Relaxed point defects in Sr3P2O8 (R-3m)

Each is one defect in a periodic cell, named by the atoms that it adds and removes. Nearby atoms may have rearranged, and its site needn't be the most stable one. Unless it was free, the lattice is the bulk crystal's, which may come from another functional.

O in place of one Sr atom (O49P12Sr17, charge -3, atomic moments summing to 0.8 μB), loosely relaxed in r2SCAN:
78
Lattice="-2.6953 -7.7806 6.6073 -8.0859 1.5561 6.6073 -8.0859 -1.5561 -6.6073" pbc="T T T"
O -8.099 -1.527 -3.036
O -6.549 -3.969 -1.974
O -10.911 -1.711 -1.997
O -5.265 -1.75 -1.954
O -9.613 -3.923 -1.933
P -5.354 -3.186 -1.419
P -10.821 -3.131 -1.412
O -10.839 -5.927 -0.194
O -2.929 -1.846 -0.202
O -13.239 -1.725 -0.214
Sr -8.032 -4.511 -0.003
O -8.054 -1.503 0.044
Sr -10.638 -0.102 -0.019
Sr -5.629 -0.14 -0.017
O -5.492 -3.146 0.11
O -10.703 -3.017 0.112
P -10.776 -6.062 1.317
P -13.364 -1.638 1.294
P -2.817 -1.63 1.296
P -8.086 -1.546 1.558
O -14.649 -0.877 1.628
O -1.556 -0.821 1.583
O -10.766 -7.549 1.67
O -9.52 -5.394 1.905
O -13.429 -3.038 1.931
O -12.164 -0.892 1.92
O -4.047 -0.906 1.868
O -6.631 -5.47 2.021
O -12.006 -5.406 1.976
O -2.714 -2.999 2.008
O -14.89 -5.611 2.078
O -8.087 -3.004 2.07
O -9.345 -0.818 2.08
O -6.832 -0.838 2.117
Sr -5.395 -3.155 2.573
Sr -10.793 -3.118 2.583
Sr -12.91 -8.052 2.738
Sr -8.651 -8.116 2.746
Sr -16.188 -2.393 2.741
Sr -2.582 -4.604 4.024
Sr -10.86 0.049 4.021
Sr -5.311 0.048 4.007
Sr -13.595 -4.714 4.059
Sr -8.062 -4.738 4.092
O -4.153 -6.962 4.601
O -5.434 -4.797 4.607
O -9.331 -2.237 4.613
O -8.038 -0.084 4.648
O -9.496 -6.8 4.663
O -12.074 -6.744 4.679
O -10.712 -4.666 4.694
O -12.173 -2.369 4.711
O -6.831 -2.297 4.668
O -4.001 -2.326 4.709
O -14.92 -6.963 4.764
O -6.657 -6.984 4.786
O -16.172 -4.774 4.763
P -16.194 -6.239 5.243
P -5.38 -6.224 5.203
P -10.771 -6.125 5.189
P -8.076 -1.538 5.178
O -13.576 -4.691 6.537
O -8.019 -4.572 6.565
Sr -5.489 -3.221 6.649
Sr -10.625 -3.048 6.637
O -10.757 -6.197 6.719
O -5.241 -6.141 6.715
O -8.123 -1.538 6.705
O -16.352 -6.324 6.752
P -13.501 -4.677 8.059
P -8.065 -4.693 8.101
O -8.173 -6.176 8.516
O -12.216 -3.931 8.531
O -13.426 -6.124 8.588
O -9.343 -3.985 8.617
Sr -10.782 -6.179 9.136
O -9.334 -5.38 11.184
Sr -10.743 -6.151 13.106

O in place of one P atom (O49P11Sr18, charge +1), loosely relaxed in r2SCAN:
78
Lattice="-2.6953 -7.7806 6.6073 -8.0859 1.5561 6.6073 -8.0859 -1.5561 -6.6073" pbc="T T T"
O -9.496 -2.39 -4.617
Sr -8.12 -1.563 -2.544
O -6.673 -3.858 -1.971
O -5.424 -1.673 -1.988
O -9.488 -3.829 -1.915
O -10.771 -1.672 -1.892
P -10.785 -3.147 -1.42
P -5.426 -3.12 -1.433
O -10.708 -6.212 -0.065
Sr -8.049 -4.842 -0.056
O -2.715 -1.499 -0.066
Sr -13.411 -4.724 0.006
O -13.506 -1.531 -0.048
O -8.016 -1.19 0.011
Sr -5.333 -0.091 0.011
O -10.876 -3.218 0.101
O -5.478 -3.069 0.093
O -8.733 -1.805 0.945
P -10.736 -6.201 1.464
P -13.51 -1.562 1.48
P -2.673 -1.552 1.463
O -9.504 -0.891 1.679
O -2.655 -3.021 1.946
O -10.704 -7.654 1.992
O -14.906 -5.571 1.97
O -12.015 -5.507 1.98
O -9.489 -5.426 1.991
O -6.657 -5.447 2.024
O -13.503 -3.027 1.98
O -14.775 -0.851 2.003
O -12.257 -0.832 2.017
O -3.917 -0.833 2.028
O -6.679 -0.998 2.092
O -7.437 -2.06 2.346
Sr -13.476 -7.783 2.504
Sr -8.112 -7.808 2.537
Sr -5.198 -3.195 2.519
Sr -16.187 -3.141 2.49
Sr -10.892 -3.118 2.528
Sr -13.495 -4.679 4.093
Sr -2.671 -4.731 4.096
Sr -10.819 -0.014 4.135
Sr -5.35 -0.031 4.143
Sr -8.057 -4.738 4.173
O -14.967 -6.982 4.548
O -10.794 -4.779 4.549
O -9.325 -2.349 4.526
O -8.09 -0.157 4.548
O -4.134 -7.005 4.612
O -12.075 -6.947 4.647
O -16.2 -4.797 4.585
O -5.358 -4.805 4.62
O -3.928 -2.316 4.593
O -9.557 -6.98 4.71
O -6.654 -6.968 4.662
O -12.238 -2.294 4.69
O -6.809 -2.337 4.728
P -16.202 -6.249 5.114
P -8.105 -1.594 5.121
P -5.369 -6.254 5.156
P -10.818 -6.202 5.159
O -13.6 -4.684 6.55
O -8.133 -4.674 6.547
Sr -13.681 -7.641 6.558
O -16.132 -6.226 6.648
Sr -10.695 -3.196 6.597
O -8.224 -1.535 6.645
Sr -8.106 1.509 6.596
O -5.335 -6.225 6.684
O -10.859 -6.056 6.676
P -13.511 -4.663 8.078
P -8.104 -4.717 8.075
O -12.223 -3.958 8.549
O -8.13 -6.189 8.56
O -13.525 -6.115 8.619
O -9.343 -3.98 8.628
Sr -10.795 -6.324 9.066
O -9.386 -5.418 11.249

O in place of one P atom (O49P11Sr18, charge -1), loosely relaxed in r2SCAN:
78
Lattice="-2.6953 -7.7806 6.6073 -8.0859 1.5561 6.6073 -8.0859 -1.5561 -6.6073" pbc="T T T"
O -9.447 -2.396 -4.6
Sr -8.085 -1.575 -2.544
O -9.521 -3.849 -1.974
O -6.634 -3.849 -1.951
O -10.738 -1.648 -1.958
O -5.427 -1.644 -1.975
P -10.781 -3.114 -1.468
P -5.375 -3.1 -1.457
O -10.765 -6.181 -0.085
Sr -8.106 -4.778 -0.05
O -13.577 -1.572 -0.061
O -2.598 -1.561 -0.056
Sr -13.424 -4.613 -0.002
O -8.037 -1.865 -0.036
O -10.837 -3.13 0.059
O -5.298 -3.092 0.065
O -8.072 -1.778 1.327
P -10.777 -6.201 1.447
P -13.551 -1.542 1.467
P -2.629 -1.542 1.472
O -14.898 -5.463 1.939
O -8.08 -3.104 1.864
O -10.762 -7.665 1.951
O -12.046 -5.5 1.974
O -9.525 -5.475 1.99
O -6.673 -5.412 1.982
O -13.488 -2.989 2.002
O -2.666 -2.993 2
O -14.828 -0.853 1.997
O -3.85 -0.76 1.973
O -12.342 -0.74 1.959
O -9.718 -0.691 2.131
O -6.484 -0.735 2.096
Sr -13.479 -7.76 2.51
Sr -8.085 -7.758 2.506
Sr -16.179 -3.146 2.519
Sr -5.451 -2.975 2.489
Sr -10.69 -2.934 2.479
Sr -2.734 -4.741 4.027
Sr -8.086 -4.674 4.13
Sr -13.426 -4.638 4.074
Sr -10.82 0.045 4.115
Sr -5.362 0.027 4.11
O -12.043 -6.981 4.589
O -9.527 -6.973 4.618
O -4.139 -6.954 4.616
O -14.901 -6.946 4.649
O -6.659 -6.923 4.645
O -16.173 -4.783 4.564
O -12.204 -2.251 4.59
O -3.957 -2.252 4.587
O -10.797 -4.791 4.678
O -5.377 -4.758 4.658
O -9.33 -2.345 4.652
O -6.83 -2.333 4.658
O -8.086 -0.139 4.69
P -10.793 -6.26 5.144
P -16.172 -6.218 5.136
P -5.384 -6.216 5.161
P -8.084 -1.599 5.178
O -8.101 -4.739 6.538
O -13.502 -4.599 6.531
Sr -10.804 -3.07 6.622
Sr -8.113 1.542 6.591
Sr -13.454 -7.751 6.677
Sr -8.078 -7.759 6.665
O -10.821 -6.347 6.668
O -5.356 -6.245 6.688
O -16.179 -6.147 6.666
O -8.091 -1.626 6.708
P -8.078 -4.66 8.065
P -13.502 -4.597 8.066
O -8.031 -6.087 8.637
O -13.558 -6.043 8.585
O -12.238 -3.887 8.581
O -9.334 -3.921 8.568
Sr -10.797 -6.575 9.074
O -9.341 -5.409 11.251

O in place of one P atom (O49P11Sr18, charge -3), loosely relaxed in r2SCAN:
78
Lattice="-2.6953 -7.7806 6.6073 -8.0859 1.5561 6.6073 -8.0859 -1.5561 -6.6073" pbc="T T T"
O -9.409 -2.421 -4.589
Sr -8.065 -1.583 -2.552
O -9.617 -3.929 -1.985
O -6.604 -3.867 -1.957
O -10.747 -1.68 -2.007
O -5.444 -1.635 -1.976
P -10.854 -3.142 -1.513
P -5.358 -3.093 -1.474
O -8.385 -2.084 -0.267
O -10.817 -6.158 -0.094
O -13.687 -1.591 -0.058
O -2.502 -1.609 -0.07
Sr -8.138 -4.693 -0.042
Sr -13.389 -4.544 -0.008
O -11.018 -3.15 0.011
O -5.237 -3.087 0.043
Sr -10.535 -0.145 0.136
O -7.766 -2.012 1.057
P -10.801 -6.211 1.436
P -2.585 -1.557 1.452
P -13.576 -1.526 1.462
O -10.788 -7.682 1.918
O -14.876 -5.351 1.912
O -8.199 -3.177 1.891
O -12.374 -0.688 1.883
O -3.791 -0.743 1.903
O -12.069 -5.528 1.99
O -9.545 -5.511 1.986
O -6.668 -5.421 1.958
O -13.47 -2.957 2.022
O -2.645 -2.995 1.999
O -14.842 -0.85 2.03
O -9.75 -0.691 2.277
O -6.383 -0.566 2.295
Sr -5.644 -2.794 2.439
Sr -13.452 -7.774 2.517
Sr -8.058 -7.725 2.482
Sr -16.181 -3.145 2.549
Sr -10.605 -2.842 2.459
Sr -2.779 -4.755 3.986
Sr -13.392 -4.626 4.072
Sr -8.078 -4.646 4.111
Sr -10.861 0.088 4.119
Sr -5.299 0.133 4.144
O -4.03 -2.238 4.495
O -12.017 -7.005 4.572
O -9.503 -6.973 4.58
O -4.15 -6.953 4.635
O -16.145 -4.751 4.559
O -12.186 -2.223 4.552
O -14.858 -6.89 4.745
O -6.669 -6.914 4.663
O -10.796 -4.814 4.739
O -5.385 -4.76 4.702
O -9.348 -2.381 4.729
O -6.868 -2.371 4.701
O -8.114 -0.166 4.757
P -10.769 -6.297 5.142
P -16.154 -6.168 5.173
P -5.393 -6.219 5.191
P -8.106 -1.624 5.236
O -8.083 -4.744 6.538
O -13.426 -4.509 6.509
Sr -10.861 -3.045 6.641
Sr -8.098 1.518 6.587
O -10.773 -6.473 6.663
O -5.354 -6.272 6.716
O -16.242 -6.053 6.692
Sr -8.166 -7.713 6.785
O -8.084 -1.645 6.765
P -13.488 -4.583 8.042
P -8.031 -4.604 8.061
O -13.578 -6.042 8.501
O -12.235 -3.898 8.605
O -9.301 -3.89 8.558
O -7.887 -5.998 8.674
Sr -10.804 -6.786 9.1
O -9.306 -5.381 11.268

O in place of one P atom (O49P11Sr18, charge -5), loosely relaxed in r2SCAN:
78
Lattice="-2.6953 -7.7806 6.6073 -8.0859 1.5561 6.6073 -8.0859 -1.5561 -6.6073" pbc="T T T"
O -9.436 -2.508 -4.658
Sr -7.979 -1.523 -2.516
O -6.645 -3.832 -2.002
O -10.703 -1.765 -1.987
O -5.407 -1.629 -1.984
O -9.601 -4.044 -1.912
P -10.807 -3.209 -1.44
P -5.443 -3.06 -1.395
O -8.469 -2.148 -0.295
O -7.785 -0.818 -0.259
O -10.95 -6.591 -0.182
Sr -13.498 -4.477 0.007
O -13.536 -1.668 -0.034
O -2.702 -1.722 -0.047
Sr -8.092 -4.669 0.123
O -10.934 -3.2 0.083
O -5.583 -3.001 0.118
Sr -10.285 -0.323 0.162
P -10.858 -6.456 1.339
P -2.655 -1.651 1.473
P -13.457 -1.551 1.486
O -9.5 -5.95 1.732
Sr -7.256 -1.984 1.846
O -12.044 -5.613 1.855
O -12.232 -0.743 1.922
O -10.972 -7.863 1.989
O -6.644 -5.613 2.007
O -14.876 -5.112 2.03
O -2.591 -3.092 2.015
O -14.722 -0.838 2.01
O -3.833 -0.839 2.003
O -13.371 -2.962 2.087
O -6.471 0.062 2.226
O -8.577 -3.715 2.276
O -9.451 -0.792 2.319
Sr -7.978 -7.776 2.493
Sr -13.371 -7.926 2.609
Sr -16.21 -3.089 2.631
Sr -10.651 -2.976 2.568
Sr -2.94 -4.63 3.996
Sr -7.859 -4.685 4.139
Sr -13.449 -4.649 4.097
Sr -10.76 -0.066 4.128
Sr -5.257 -0.011 4.094
O -10.857 -4.676 4.499
O -6.603 -7.015 4.63
O -4.117 -7.026 4.649
O -11.976 -6.897 4.624
O -9.444 -6.762 4.577
O -3.993 -2.312 4.615
O -6.885 -2.224 4.604
O -16.09 -4.816 4.723
O -14.794 -6.959 4.765
O -12.24 -2.228 4.774
O -8.168 -0.091 4.83
O -5.357 -4.851 4.867
O -9.379 -2.292 4.899
P -10.737 -6.096 5.089
P -16.122 -6.287 5.188
P -5.358 -6.337 5.248
P -8.098 -1.55 5.289
O -13.419 -4.449 6.52
Sr -18.748 -7.763 6.592
O -10.71 -5.935 6.61
O -7.899 -4.548 6.597
O -16.284 -6.36 6.705
Sr -10.849 -3.202 6.681
Sr -8.053 -7.587 6.76
O -5.392 -6.526 6.755
O -7.906 -1.596 6.807
P -13.456 -4.666 8.035
P -7.897 -4.509 8.127
O -13.484 -6.164 8.383
O -7.531 -5.877 8.644
O -12.187 -4.051 8.64
O -9.254 -3.97 8.623
Sr -10.902 -6.372 9.153
O -9.24 -5.465 11.171

O in place of one P atom (O49P11Sr18, charge +2, atomic moments summing to 0.8 μB), loosely relaxed in r2SCAN:
78
Lattice="-2.6953 -7.7806 6.6073 -8.0859 1.5561 6.6073 -8.0859 -1.5561 -6.6073" pbc="T T T"
O -9.54 -2.365 -4.621
Sr -8.109 -1.57 -2.594
O -6.675 -3.854 -1.96
O -5.432 -1.662 -1.96
O -9.478 -3.827 -1.907
O -10.77 -1.671 -1.879
P -10.771 -3.144 -1.404
P -5.446 -3.106 -1.395
O -2.761 -1.492 -0.064
O -8.192 -1.143 -0.066
O -10.7 -6.214 -0.05
Sr -8.034 -4.865 -0.046
Sr -13.414 -4.722 0.009
O -13.502 -1.538 -0.046
O -10.859 -3.217 0.119
O -5.557 -3.04 0.133
O -8.881 -1.778 0.852
P -10.729 -6.205 1.478
P -13.505 -1.567 1.482
P -2.702 -1.55 1.462
O -9.493 -0.925 1.722
O -2.638 -3.023 1.94
O -10.7 -7.661 1.996
O -14.905 -5.582 1.978
O -12.014 -5.515 1.987
O -9.484 -5.431 2.006
O -6.641 -5.434 2.032
O -13.505 -3.03 1.989
O -14.772 -0.856 2.001
O -3.973 -0.874 2.036
O -12.252 -0.84 2.024
O -6.786 -1.021 2.071
O -7.287 -2.155 2.214
Sr -13.45 -7.762 2.517
Sr -8.116 -7.811 2.538
Sr -16.183 -3.139 2.467
Sr -5.086 -3.293 2.578
Sr -10.936 -3.163 2.559
Sr -13.5 -4.671 4.103
Sr -10.852 -0.011 4.138
Sr -8.067 -4.764 4.168
Sr -2.622 -4.71 4.155
Sr -5.305 -0.019 4.166
O -9.296 -2.352 4.447
O -8.064 -0.158 4.464
O -14.955 -6.983 4.556
O -6.634 -6.955 4.626
O -4.117 -7.003 4.635
O -12.074 -6.94 4.644
O -16.188 -4.802 4.591
O -10.792 -4.773 4.578
O -5.328 -4.802 4.637
O -3.912 -2.323 4.618
O -9.554 -6.972 4.715
O -6.792 -2.33 4.667
O -12.243 -2.276 4.756
P -16.19 -6.254 5.124
P -8.09 -1.588 5.06
P -5.357 -6.252 5.158
P -10.82 -6.203 5.171
Sr -7.95 -7.782 6.572
Sr -13.673 -7.605 6.56
O -13.615 -4.694 6.552
O -8.134 -4.703 6.558
Sr -10.655 -3.196 6.585
O -8.228 -1.52 6.581
Sr -8.093 1.491 6.6
O -16.117 -6.231 6.656
O -5.382 -6.247 6.686
O -10.867 -6.08 6.692
P -13.513 -4.668 8.077
P -8.102 -4.728 8.088
O -12.205 -3.977 8.534
O -8.151 -6.198 8.586
O -13.526 -6.116 8.623
O -9.336 -3.975 8.636
Sr -10.827 -6.165 9.111
O -9.379 -5.411 11.256

O in place of one P atom (O49P11Sr18, charge -2, atomic moments summing to 0.9 μB), loosely relaxed in r2SCAN:
78
Lattice="-2.6953 -7.7806 6.6073 -8.0859 1.5561 6.6073 -8.0859 -1.5561 -6.6073" pbc="T T T"
O -9.43 -2.406 -4.591
Sr -8.082 -1.571 -2.57
O -9.563 -3.892 -1.994
O -6.601 -3.874 -1.969
O -10.727 -1.657 -1.976
O -5.433 -1.643 -2.001
P -10.799 -3.122 -1.488
P -5.365 -3.094 -1.472
O -8.086 -2.108 -0.228
O -10.782 -6.17 -0.087
Sr -8.12 -4.767 -0.06
O -13.61 -1.597 -0.065
O -2.546 -1.583 -0.058
Sr -13.395 -4.577 -0.003
O -10.883 -3.135 0.04
O -5.275 -3.059 0.05
Sr -10.668 -0.003 0.103
Sr -5.472 -0.002 0.118
O -8.105 -1.885 1.167
P -10.785 -6.209 1.445
P -13.553 -1.54 1.459
P -2.608 -1.548 1.467
O -10.777 -7.677 1.938
O -14.888 -5.41 1.926
O -8.117 -3.162 1.855
O -3.824 -0.751 1.939
O -12.351 -0.715 1.92
O -12.051 -5.513 1.985
O -9.527 -5.507 1.996
O -6.679 -5.406 1.981
O -13.465 -2.975 2.016
O -2.659 -2.992 2.004
O -14.828 -0.857 1.998
O -9.73 -0.643 2.223
O -6.46 -0.645 2.216
Sr -13.474 -7.757 2.514
Sr -8.078 -7.74 2.496
Sr -16.176 -3.147 2.539
Sr -10.611 -2.862 2.462
Sr -5.572 -2.881 2.468
Sr -2.769 -4.741 4.004
Sr -8.084 -4.667 4.13
Sr -13.394 -4.621 4.071
Sr -10.845 0.089 4.131
Sr -5.324 0.069 4.127
O -12.037 -6.987 4.578
O -9.52 -6.978 4.6
O -4.154 -6.951 4.625
O -16.161 -4.779 4.55
O -12.18 -2.231 4.584
O -3.987 -2.233 4.555
O -14.881 -6.931 4.687
O -6.671 -6.916 4.681
O -10.793 -4.806 4.729
O -5.387 -4.755 4.679
O -9.335 -2.36 4.682
O -6.845 -2.348 4.684
O -8.1 -0.15 4.735
P -10.785 -6.287 5.15
P -16.161 -6.202 5.147
P -5.391 -6.209 5.186
P -8.093 -1.611 5.209
O -8.107 -4.721 6.536
O -13.483 -4.553 6.526
Sr -10.819 -3.047 6.639
Sr -8.118 1.54 6.589
O -10.805 -6.439 6.672
O -5.333 -6.244 6.711
O -16.2 -6.108 6.674
O -8.096 -1.641 6.739
P -13.504 -4.577 8.063
P -8.059 -4.631 8.06
O -13.586 -6.027 8.559
O -7.961 -6.048 8.639
O -12.243 -3.879 8.59
O -9.32 -3.907 8.573
Sr -10.786 -6.665 9.102
O -9.322 -5.407 11.257

O in place of one P atom (O49P11Sr18, charge -4, atomic moments summing to 0.9 μB), loosely relaxed in r2SCAN:
78
Lattice="-2.6953 -7.7806 6.6073 -8.0859 1.5561 6.6073 -8.0859 -1.5561 -6.6073" pbc="T T T"
O -9.452 -2.401 -4.543
Sr -8.02 -1.563 -2.48
O -9.606 -3.873 -1.989
O -10.858 -1.679 -1.956
O -5.289 -1.681 -1.991
O -6.578 -3.846 -1.915
P -10.88 -3.154 -1.498
P -5.273 -3.138 -1.479
O -8.732 -1.784 -0.167
O -10.944 -6.345 -0.109
O -7.314 -1.816 -0.053
O -13.616 -1.61 -0.054
Sr -13.418 -4.567 0.012
O -10.992 -3.253 0.028
O -5.063 -3.187 0.032
O -2.513 -1.544 -0.047
Sr -16.157 0.001 0.009
Sr -8.205 -4.353 0.133
Sr -10.59 -0.039 0.103
P -10.857 -6.312 1.419
P -2.61 -1.56 1.475
P -13.534 -1.547 1.469
O -6.605 -5.445 1.814
O -9.547 -5.686 1.882
O -12.291 -0.768 1.902
O -3.851 -0.79 1.938
O -10.901 -7.758 1.975
O -12.079 -5.557 1.983
O -14.887 -5.35 1.99
O -13.521 -2.978 2.029
O -2.609 -3.013 1.979
O -14.773 -0.807 2.031
O -9.616 -0.581 2.214
O -6.55 -0.482 2.198
O -8.212 -3.389 2.296
Sr -5.983 -2.755 2.317
Sr -10.428 -2.826 2.447
Sr -8.036 -7.746 2.473
Sr -13.481 -7.817 2.555
Sr -16.186 -3.121 2.613
Sr -2.846 -4.692 4.005
Sr -8.079 -4.697 4.144
Sr -13.381 -4.627 4.053
Sr -10.789 0.048 4.141
Sr -5.373 0.065 4.127
O -12.155 -2.323 4.501
O -4.032 -2.292 4.512
O -12.026 -6.962 4.597
O -9.52 -7.01 4.567
O -6.682 -6.946 4.64
O -4.174 -6.97 4.683
O -14.89 -6.892 4.698
O -10.735 -4.806 4.658
O -5.418 -4.783 4.717
O -16.165 -4.726 4.711
O -6.853 -2.283 4.749
O -9.373 -2.247 4.824
O -8.08 -0.093 4.776
P -10.754 -6.268 5.127
P -16.183 -6.192 5.183
P -5.43 -6.239 5.209
P -8.09 -1.544 5.288
O -13.256 -4.688 6.493
O -8.082 -4.643 6.584
Sr -8.197 -7.727 6.734
O -10.723 -6.355 6.651
O -16.281 -6.275 6.703
O -5.459 -6.29 6.733
Sr -10.864 -3.108 6.65
O -8.034 -1.54 6.818
P -13.433 -4.658 8.017
P -8.039 -4.584 8.107
O -13.603 -6.09 8.548
O -12.169 -4.032 8.626
O -9.306 -3.88 8.625
O -7.912 -6.005 8.66
Sr -10.801 -6.54 9.117
O -9.333 -5.366 11.205

O in place of one P atom (O49P11Sr18, charge -6, atomic moments summing to 0.9 μB), loosely relaxed in r2SCAN:
78
Lattice="-2.6953 -7.7806 6.6073 -8.0859 1.5561 6.6073 -8.0859 -1.5561 -6.6073" pbc="T T T"
O -9.451 -2.507 -4.657
Sr -7.976 -1.501 -2.323
O -6.631 -3.834 -1.997
O -10.74 -1.828 -1.981
O -5.404 -1.62 -1.972
O -9.672 -4.158 -1.931
P -10.841 -3.281 -1.444
P -5.425 -3.06 -1.404
O -8.672 -2.38 -0.293
O -7.686 -0.491 -0.254
O -10.967 -6.65 -0.186
O -2.679 -1.735 -0.066
Sr -13.49 -4.478 0.021
O -13.564 -1.647 -0.013
Sr -16.039 -0.02 0.002
Sr -8.094 -4.694 0.116
O -11.072 -3.327 0.07
O -5.53 -3.033 0.11
Sr -10.202 -0.377 0.132
P -10.897 -6.481 1.332
P -2.661 -1.654 1.454
P -13.453 -1.543 1.507
O -9.585 -5.865 1.72
Sr -7.31 -1.917 1.663
O -12.132 -5.705 1.834
O -12.232 -0.724 1.924
O -10.926 -7.878 2.012
O -6.661 -5.681 2.005
O -2.605 -3.092 2.001
O -3.841 -0.835 1.965
O -14.891 -5.053 2.06
O -13.341 -2.958 2.091
O -14.722 -0.849 2.05
O -8.472 -3.705 2.307
O -9.453 -0.801 2.329
O -6.444 0.061 2.269
Sr -8.049 -7.757 2.513
Sr -10.58 -3.009 2.515
Sr -13.348 -7.981 2.629
Sr -16.222 -3.046 2.655
Sr -2.943 -4.661 3.981
Sr -13.446 -4.652 4.086
Sr -10.768 -0.069 4.103
Sr -5.261 -0.067 4.122
Sr -7.769 -4.641 4.16
O -10.91 -4.627 4.428
O -9.404 -6.628 4.531
O -4.101 -7.051 4.643
O -6.585 -7.027 4.635
O -11.957 -6.849 4.635
O -4.033 -2.353 4.563
O -16.069 -4.841 4.72
O -12.226 -2.211 4.733
O -6.867 -2.213 4.662
O -14.786 -6.99 4.804
O -8.175 -0.094 4.818
O -5.326 -4.876 4.883
O -9.364 -2.308 4.907
P -10.716 -6.023 5.069
P -16.113 -6.305 5.203
P -5.335 -6.364 5.256
P -8.101 -1.543 5.304
O -13.429 -4.45 6.513
O -10.657 -5.739 6.575
O -7.832 -4.521 6.62
O -16.299 -6.344 6.721
Sr -10.891 -3.161 6.666
Sr -8.08 -7.498 6.763
O -5.366 -6.558 6.761
O -7.941 -1.547 6.827
P -13.459 -4.694 8.024
P -7.879 -4.474 8.149
O -13.443 -6.193 8.355
O -12.207 -4.05 8.637
O -9.256 -3.963 8.617
O -7.502 -5.838 8.674
Sr -10.887 -6.383 9.117
O -9.23 -5.482 11.187

Sr in place of one O atom (O47P12Sr19, charge +2), loosely relaxed in r2SCAN:
78
Lattice="-2.6953 -7.7806 6.6073 -8.0859 1.5561 6.6073 -8.0859 -1.5561 -6.6073" pbc="T T T"
O -9.513 -2.366 -4.658
Sr -7.827 -1.724 -2.978
O -6.614 -3.894 -2.021
O -10.966 -1.58 -1.951
O -9.371 -3.494 -1.949
O -5.415 -1.7 -1.946
P -10.767 -3.051 -1.455
P -5.372 -3.164 -1.443
Sr -9.127 -0.957 -0.451
O -10.866 -6.162 -0.076
O -2.735 -1.612 -0.054
O -13.304 -1.502 -0.093
Sr -13.411 -4.795 0.017
Sr -7.991 -4.702 0.043
O -5.409 -3.208 0.084
O -10.652 -2.979 0.082
Sr -5.293 -0.029 0.058
P -10.784 -6.224 1.446
P -13.421 -1.604 1.425
P -2.681 -1.573 1.475
P -7.82 -1.741 1.619
O -14.757 -0.958 1.831
O -10.755 -7.696 1.925
O -13.376 -3.055 1.914
O -14.933 -5.511 1.954
O -12.021 -5.521 2.048
O -9.509 -5.515 1.965
O -6.628 -5.546 2.029
O -2.633 -3.015 2.037
O -9.184 -0.95 1.972
O -3.926 -0.858 2.025
O -12.263 -0.791 2.058
O -7.914 -3.157 2.24
O -6.644 -0.935 2.221
Sr -13.514 -7.783 2.505
Sr -16.189 -3.223 2.475
Sr -10.705 -3.139 2.543
Sr -8.086 -7.652 2.575
Sr -5.288 -3.17 2.565
Sr -2.783 -4.723 4.069
Sr -13.461 -4.638 4.052
Sr -10.773 -0.047 4.101
Sr -5.42 -0.001 4.109
Sr -8.037 -4.651 4.175
O -15.085 -6.78 4.506
O -9.673 -7.155 4.599
O -6.71 -6.965 4.634
O -4.192 -7.012 4.59
O -12.166 -6.854 4.628
O -5.397 -4.813 4.62
O -16.407 -4.649 4.597
O -12.184 -2.307 4.639
O -9.307 -2.302 4.602
O -10.688 -4.8 4.698
O -3.827 -2.375 4.677
O -8.061 -0.121 4.655
O -6.778 -2.296 4.769
P -10.814 -6.253 5.131
P -5.425 -6.269 5.139
P -16.357 -6.108 5.061
P -8.072 -1.572 5.188
O -13.597 -4.774 6.54
O -8.127 -4.767 6.549
Sr -2.789 -7.789 6.554
Sr -14.225 -7.367 6.64
O -16.299 -6.138 6.611
Sr -10.686 -3.02 6.614
O -10.813 -6.445 6.661
O -5.407 -6.275 6.669
O -8.195 -1.564 6.71
P -13.471 -4.699 8.071
P -8.106 -4.717 8.073
O -12.19 -3.975 8.507
O -13.459 -6.151 8.622
O -8.086 -6.161 8.622
O -9.363 -3.989 8.589
Sr -10.789 -6.284 9.121
O -9.499 -5.335 11.198

Sr in place of one O atom (O47P12Sr19, charge +4), loosely relaxed in r2SCAN:
78
Lattice="-2.6953 -7.7806 6.6073 -8.0859 1.5561 6.6073 -8.0859 -1.5561 -6.6073" pbc="T T T"
Sr -8.1 -1.697 -3.135
O -6.794 -3.799 -2.169
O -9.431 -3.837 -2.068
O -5.488 -1.655 -2.029
O -10.515 -1.591 -1.952
O -11.917 -3.717 -1.706
P -5.58 -3.107 -1.521
P -10.573 -3.041 -1.409
Sr -10.803 -8.993 -0.075
O -10.691 -6.14 -0.054
O -3.077 -1.657 -0.067
O -13.197 -1.585 -0.13
Sr -8.061 -1.497 -0.09
Sr -8.103 -4.983 -0.031
O -5.931 -3.026 -0.007
O -10.196 -2.917 0.101
P -13.39 -1.558 1.383
P -2.73 -1.612 1.417
P -10.777 -6.139 1.475
O -1.346 -0.995 1.669
O -14.659 -0.761 1.743
O -14.943 -5.551 1.925
O -13.472 -2.992 1.946
O -10.868 -7.598 1.971
O -6.684 -5.537 1.97
O -12.015 -5.358 1.952
O -2.739 -3.059 1.972
O -12.152 -0.861 2.018
O -6.653 -0.933 1.96
O -9.508 -5.498 2.067
O -3.817 -0.777 2.12
O -7.995 -3.052 2.19
Sr -5.277 -3.292 2.364
Sr -16.164 -3.247 2.416
Sr -8.092 -7.799 2.48
Sr -13.494 -7.682 2.463
Sr -10.84 -3.094 2.531
O -9.071 -0.834 2.497
P -7.796 -1.631 2.674
Sr -8.199 -4.819 4.137
Sr -13.516 -4.659 4.061
Sr -2.67 -4.569 4.098
Sr -5.154 0.04 4.08
Sr -10.935 0.064 4.14
O -7.178 -1.783 4.158
O -14.961 -6.962 4.52
O -12.217 -6.9 4.506
O -4.129 -6.743 4.522
O -16.232 -4.802 4.507
O -6.652 -6.88 4.555
O -5.505 -4.625 4.583
O -9.736 -7.319 4.739
O -12.382 -2.335 4.774
O -9.473 -2.338 4.797
O -10.699 -4.952 4.852
P -16.221 -6.247 5.039
P -5.41 -6.099 5.064
O -8.566 0 5.105
P -10.929 -6.431 5.183
P -8.338 -1.466 5.317
O -8.111 -4.889 6.519
O -13.55 -4.754 6.523
Sr -7.747 -7.654 6.635
Sr -13.761 -7.563 6.556
O -16.187 -6.211 6.58
O -5.389 -6.162 6.6
Sr -10.903 -3.215 6.613
Sr -5.423 -3.125 6.635
O -7.737 -1.895 6.606
O -11.092 -6.742 6.704
P -8.116 -4.749 8.039
P -13.53 -4.727 8.057
O -12.263 -3.978 8.537
O -9.38 -3.989 8.502
O -13.514 -6.163 8.613
O -8.12 -6.173 8.635
Sr -10.828 -6.101 9.137
O -9.386 -5.438 11.159
